Relaxed structures from a DFT study of CHCC adsorbed on Al/Ni-terminated NiAl(110)

They can include metastable forms and reference structures, such as a clean host or a free molecule. Learned potentials proposed many of the starting structures, and made any amorphous part.

A slab (Al32C3HNi32), relaxed in rev-vdW-DF2 with the first 32 atoms held:
68
Lattice="9.9787 0 0 -3.3262 9.408 0 0 0 22.5" pbc="T T F"
Ni 0 0 6
Al 2.495 0 6
Ni 4.989 0 6
Al 7.484 0 6
Al -0.832 2.352 6
Ni 1.663 2.352 6
Al 4.158 2.352 6
Ni 6.652 2.352 6
Ni -1.663 4.704 6
Al 0.832 4.704 6
Ni 3.326 4.704 6
Al 5.821 4.704 6
Al -2.495 7.056 6
Ni 0 7.056 6
Al 2.495 7.056 6
Ni 4.989 7.056 6
Al 0.832 1.176 8.037
Ni 3.326 1.176 8.037
Al 5.821 1.176 8.037
Ni 8.316 1.176 8.037
Ni 0 3.528 8.037
Al 2.495 3.528 8.037
Ni 4.989 3.528 8.037
Al 7.484 3.528 8.037
Al -0.832 5.88 8.037
Ni 1.663 5.88 8.037
Al 4.158 5.88 8.037
Ni 6.653 5.88 8.037
Ni -1.663 8.232 8.037
Al 0.832 8.232 8.037
Ni 3.326 8.232 8.037
Al 5.821 8.232 8.037
Al 2.469 0.014 10.032
Ni -1.65 4.696 10.048
Ni 3.343 4.71 10.019
Al 5.827 4.701 10.013
Ni 4.997 7.032 10.007
Al -2.485 7.068 10.044
Ni -0.007 7.088 10.014
Al 2.486 7.056 10.038
Al 4.123 9.385 10.026
Ni 4.979 0.027 10.069
Ni 9.925 0.025 10.11
Ni 6.645 2.329 10.128
Ni 1.624 2.368 10.062
Al 4.137 2.357 10.054
Al 9.126 2.354 10.107
Al 0.839 4.725 10.062
Ni 5.006 3.562 11.937
Ni 6.668 5.851 11.944
Ni 3.252 1.175 11.975
Ni 1.686 5.929 11.987
Ni 3.309 8.159 11.963
Ni -1.658 8.283 11.985
Ni 8.293 0.78 12.07
Al 7.481 3.617 12.114
Ni 0.106 3.692 12.11
Al -0.821 5.966 12.149
Al 0.811 1.225 12.161
Al 2.545 3.563 12.163
Al 4.165 5.864 12.169
Al 5.871 8.063 12.159
Al 0.816 8.245 12.166
Al 5.678 1.212 12.282
C 9.031 2.55 13.166
C 8.072 1.866 13.731
C 7.042 0.948 13.752
H 6.946 0.242 14.582

A slab (Al32C3HNi32), relaxed in rev-vdW-DF2 with the first 32 atoms held:
68
Lattice="9.9787 0 0 -3.3262 9.408 0 0 0 22.5" pbc="T T F"
Ni 0 0 6
Al 2.495 0 6
Ni 4.989 0 6
Al 7.484 0 6
Al -0.832 2.352 6
Ni 1.663 2.352 6
Al 4.158 2.352 6
Ni 6.652 2.352 6
Ni -1.663 4.704 6
Al 0.832 4.704 6
Ni 3.326 4.704 6
Al 5.821 4.704 6
Al -2.495 7.056 6
Ni 0 7.056 6
Al 2.495 7.056 6
Ni 4.989 7.056 6
Al 0.832 1.176 8.037
Ni 3.326 1.176 8.037
Al 5.821 1.176 8.037
Ni 8.316 1.176 8.037
Ni 0 3.528 8.037
Al 2.495 3.528 8.037
Ni 4.989 3.528 8.037
Al 7.484 3.528 8.037
Al -0.832 5.88 8.037
Ni 1.663 5.88 8.037
Al 4.158 5.88 8.037
Ni 6.653 5.88 8.037
Ni -1.663 8.232 8.037
Al 0.832 8.232 8.037
Ni 3.326 8.232 8.037
Al 5.821 8.232 8.037
Ni 0.004 0.012 10.026
Al 7.5 0.013 10.039
Al 4.134 2.312 10.015
Al 9.139 2.352 10.033
Ni 0.027 7.042 10.027
Ni 5.014 7.06 10.033
Al -0.831 9.391 10.033
Ni 1.676 9.362 10.014
Ni 1.644 2.357 10.057
Ni 6.657 2.364 10.06
Al 0.858 4.701 10.1
Ni 3.357 4.694 10.051
Al 5.836 4.702 10.092
Ni 8.309 4.703 10.075
Al 2.501 7.034 10.053
Al -2.473 7.062 10.057
Ni 3.373 8.259 11.945
Ni 3.304 1.101 11.959
Ni 8.318 1.218 11.984
Ni 4.982 3.223 11.965
Ni -0.073 3.478 11.976
Ni -1.619 8.252 11.98
Ni 1.764 5.863 12.061
Al 4.211 6.012 12.063
Ni 6.783 6.069 12.117
Al 5.836 1.062 12.162
Al 0.834 1.167 12.203
Al 7.448 3.563 12.234
Al -0.744 5.891 12.153
Al 0.862 8.201 12.174
Al 5.853 8.319 12.191
Al 2.448 3.447 12.251
C 5.832 4.676 13.091
C 4.572 4.493 13.494
C 3.208 4.78 13.638
H 2.826 5.206 14.574

A slab (Al32C3HNi32), relaxed in rev-vdW-DF2 with the first 32 atoms held:
68
Lattice="9.9787 0 0 -3.3262 9.408 0 0 0 22.5" pbc="T T F"
Ni 0 0 6
Al 2.495 0 6
Ni 4.989 0 6
Al 7.484 0 6
Al -0.832 2.352 6
Ni 1.663 2.352 6
Al 4.158 2.352 6
Ni 6.652 2.352 6
Ni -1.663 4.704 6
Al 0.832 4.704 6
Ni 3.326 4.704 6
Al 5.821 4.704 6
Al -2.495 7.056 6
Ni 0 7.056 6
Al 2.495 7.056 6
Ni 4.989 7.056 6
Al 0.832 1.176 8.037
Ni 3.326 1.176 8.037
Al 5.821 1.176 8.037
Ni 8.316 1.176 8.037
Ni 0 3.528 8.037
Al 2.495 3.528 8.037
Ni 4.989 3.528 8.037
Al 7.484 3.528 8.037
Al -0.832 5.88 8.037
Ni 1.663 5.88 8.037
Al 4.158 5.88 8.037
Ni 6.653 5.88 8.037
Ni -1.663 8.232 8.037
Al 0.832 8.232 8.037
Ni 3.326 8.232 8.037
Al 5.821 8.232 8.037
Al 4.169 2.347 10.031
Al -0.793 2.394 9.984
Ni 1.701 2.359 10.007
Al 0.829 4.714 10.022
Ni 3.307 4.7 10.004
Al 5.816 4.697 10.033
Ni -0.025 7.051 10.027
Al -0.834 9.399 10.043
Ni 6.667 2.359 10.066
Ni 8.301 4.694 10.064
Al 2.48 7.041 10.05
Ni 4.992 7.058 10.071
Al 7.473 7.052 10.055
Ni 1.702 9.397 10.103
Al 4.155 9.395 10.136
Ni 6.609 9.397 10.125
Ni 8.551 1.344 11.913
Ni 0.042 3.592 11.941
Ni 4.946 3.564 11.929
Ni 3.334 1.17 11.961
Ni 1.616 5.833 11.973
Ni 6.628 5.833 11.969
Ni -1.669 8.216 11.977
Al 0.927 1.191 12.133
Al 4.119 5.834 12.13
Ni 3.177 8.092 12.081
Al 5.748 1.215 12.159
Al 2.492 3.52 12.171
Al -0.858 5.874 12.192
Al 0.776 8.202 12.182
Al 7.448 3.538 12.343
Al 5.842 8.171 12.275
C 7.286 1.859 13.446
C 7.551 0.58 13.578
C 4.414 8.619 13.653
H 4.251 8.101 14.607

A slab (Al32C3HNi32), relaxed in rev-vdW-DF2 with the first 32 atoms held:
68
Lattice="9.9787 0 0 -3.3262 9.408 0 0 0 22.5" pbc="T T F"
Ni 0 0 6
Al 2.495 0 6
Ni 4.989 0 6
Al 7.484 0 6
Al -0.832 2.352 6
Ni 1.663 2.352 6
Al 4.158 2.352 6
Ni 6.652 2.352 6
Ni -1.663 4.704 6
Al 0.832 4.704 6
Ni 3.326 4.704 6
Al 5.821 4.704 6
Al -2.495 7.056 6
Ni 0 7.056 6
Al 2.495 7.056 6
Ni 4.989 7.056 6
Al 0.832 1.176 8.037
Ni 3.326 1.176 8.037
Al 5.821 1.176 8.037
Ni 8.316 1.176 8.037
Ni 0 3.528 8.037
Al 2.495 3.528 8.037
Ni 4.989 3.528 8.037
Al 7.484 3.528 8.037
Al -0.832 5.88 8.037
Ni 1.663 5.88 8.037
Al 4.158 5.88 8.037
Ni 6.653 5.88 8.037
Ni -1.663 8.232 8.037
Al 0.832 8.232 8.037
Ni 3.326 8.232 8.037
Al 5.821 8.232 8.037
Ni 0.016 0.013 10.03
Al 2.505 0.013 10.028
Al 4.147 2.33 10.024
Al -0.836 2.375 10.037
Ni 1.651 2.355 10.026
Ni 6.648 2.371 10.03
Ni 3.285 4.686 10.01
Ni 8.297 4.728 10.046
Ni 4.973 7.052 10.017
Ni 1.676 9.39 10.049
Al 7.489 -0.001 10.089
Al 0.81 4.717 10.077
Al 5.835 4.715 10.076
Ni 0.006 7.064 10.053
Al 2.498 7.058 10.089
Al 7.458 7.055 10.119
Ni 4.949 3.418 11.945
Ni 3.328 1.169 11.975
Ni 8.334 1.276 11.972
Ni -0.052 3.538 11.986
Al 4.109 5.634 11.993
Ni -1.585 8.314 11.969
Ni 1.644 5.847 12.109
Ni 3.291 8.375 12.149
Al 0.842 1.226 12.203
Al 5.827 1.211 12.166
Al 2.446 3.472 12.178
Al 7.446 3.583 12.175
Al -0.881 5.904 12.161
Ni 6.507 5.944 12.182
Al 0.839 8.249 12.156
Al 5.932 8.409 12.157
C 5.076 6.932 13.274
C 2.423 7.06 13.558
C 3.808 7.07 13.621
H 1.862 7.249 14.483
